Relaxed surfaces of LaSb3O9 (P21/m)

Miller indices refer to the conventional cell with roughly a = 5.4 Å, b = 7.6 Å, c = 8.2 Å, beta = 93.0°. A slab's termination, or an adsorbate's site, needn't be the most stable one. Unless it was free, the lattice is the bulk crystal's, which may come from another functional.

A (20-3) slab (12 La, 108 O and 36 Sb atoms), relaxed in r2SCAN with the first 70 atoms held:
156
Lattice="7.5525 0 0 0 22.4449 0 0 0 29.677" pbc="T T F"
O 4.039 16.784 12.128
O 7.29 16.784 12.128
Sb 3.816 3.657 12.173
Sb 7.513 3.657 12.173
O 1.888 0.389 12.253
O 4.234 1.832 12.402
O 7.095 1.832 12.402
O 5.664 4.289 12.399
La 5.664 6.797 12.351
O 1.888 8.877 13.311
O 0.458 11.334 13.308
O 3.318 11.334 13.308
La 1.888 6.369 13.358
Sb 0.04 9.509 13.536
Sb 3.737 9.509 13.536
O 5.664 12.777 13.457
O 0.262 18.827 13.581
O 3.514 18.827 13.581
O 1.888 16.514 13.746
Sb 0 13.166 13.847
Sb 3.776 13.166 13.847
O 4.127 21.87 13.771
O 7.202 21.87 13.771
O 0.35 4.462 13.923
O 3.426 4.462 13.923
O 5.664 9.818 13.948
O 4.039 7.505 14.112
O 7.29 7.505 14.112
O 1.888 13.555 14.237
Sb 3.816 16.823 14.157
Sb 7.513 16.823 14.157
La 5.664 19.963 14.335
O 4.234 14.998 14.385
O 7.095 14.998 14.385
O 5.664 17.455 14.383
O 0.458 2.055 15.292
O 3.318 2.055 15.292
La 1.888 19.535 15.342
O 1.888 22.043 15.294
O 5.664 3.498 15.44
Sb 0.04 0.23 15.52
Sb 3.737 0.23 15.52
O 0.262 9.548 15.565
O 3.514 9.548 15.565
O 1.888 7.235 15.729
Sb 0 3.887 15.83
Sb 3.776 3.887 15.83
O 4.127 12.591 15.754
O 7.202 12.591 15.754
O 5.664 0.539 15.931
O 0.35 17.628 15.906
O 3.426 17.628 15.906
Sb 3.816 7.544 16.141
Sb 7.513 7.544 16.141
O 4.039 20.671 16.096
O 7.29 20.671 16.096
O 1.888 4.276 16.22
La 5.664 10.684 16.318
O 4.234 5.719 16.369
O 7.095 5.719 16.369
O 5.664 8.176 16.366
La 1.888 10.256 17.326
O 1.888 12.764 17.278
O 0.458 15.221 17.275
O 3.318 15.221 17.275
O 5.664 16.663 17.424
O 0.262 0.269 17.548
O 3.514 0.269 17.548
Sb 0.04 13.396 17.504
Sb 3.737 13.396 17.504
O 4.228 4.975 7.899
O 7.1 4.975 7.899
La 5.664 3.422 8.346
O 0.412 7.601 9.243
O 3.365 7.601 9.243
O 1.888 5.244 9.318
O 5.664 9.046 9.327
Sb 0.056 5.679 9.591
Sb 3.72 5.679 9.591
O 0.222 14.906 9.576
O 3.554 14.906 9.576
O 1.888 12.664 9.719
O 4.179 18.023 9.841
O 7.15 18.023 9.841
Sb 3.8 9.336 9.906
Sb 7.529 9.336 9.906
O 4.224 11.238 9.865
O 7.105 11.238 9.865
O 1.888 9.814 9.996
O 5.664 6.126 10.07
O 5.664 13.514 10.061
La 5.664 16.215 10.089
O 4.105 3.699 10.216
O 7.224 3.699 10.216
Sb 0.046 13.087 10.184
Sb 3.73 13.087 10.184
La 1.888 15.82 11.137
O 0.402 20.716 11.234
O 3.374 20.716 11.234
O 1.888 18.307 11.329
O 5.664 22.231 11.267
Sb 3.787 18.791 11.508
Sb 7.542 18.791 11.508
O 0.254 5.793 11.623
O 3.522 5.793 11.623
O 4.166 8.843 11.752
O 7.163 8.843 11.752
O 1.888 3.444 11.915
Sb 3.806 -0.001 11.974
Sb 7.523 -0.001 11.974
O 0.344 13.737 11.969
O 3.432 13.737 11.969
O 5.664 19.29 12.04
O 1.888 20.208 17.637
O 4.121 3.316 17.708
O 7.208 3.316 17.708
Sb 0.03 17.054 17.703
Sb 3.746 17.054 17.703
O 5.664 13.609 17.762
O 0.389 8.21 17.925
O 3.387 8.21 17.925
O 4.03 11.26 18.054
O 7.298 11.26 18.054
Sb 0.011 20.707 18.169
Sb 3.766 20.707 18.169
O 5.664 21.191 18.348
O 1.888 17.267 18.41
O 4.178 18.782 18.443
O 7.151 18.782 18.443
La 5.664 1.233 18.54
Sb 3.822 3.966 19.493
Sb 7.507 3.966 19.493
O 0.329 13.353 19.461
O 3.447 13.353 19.461
La 1.888 0.838 19.588
O 1.888 3.539 19.616
O 1.888 10.927 19.607
O 5.664 7.239 19.681
O 0.448 5.814 19.812
O 3.328 5.814 19.812
Sb 0.023 7.717 19.771
Sb 3.753 7.717 19.771
O 0.403 21.475 19.836
O 3.373 21.475 19.836
O 5.664 4.389 19.958
O 3.998 2.146 20.101
O 7.33 2.146 20.101
Sb 3.832 11.373 20.086
Sb 7.497 11.373 20.086
O 1.888 8.007 20.35
O 4.188 9.452 20.434
O 7.141 9.452 20.434
O 5.664 11.809 20.359
La 1.888 13.631 21.331
O 0.452 12.078 21.778
O 3.324 12.078 21.778
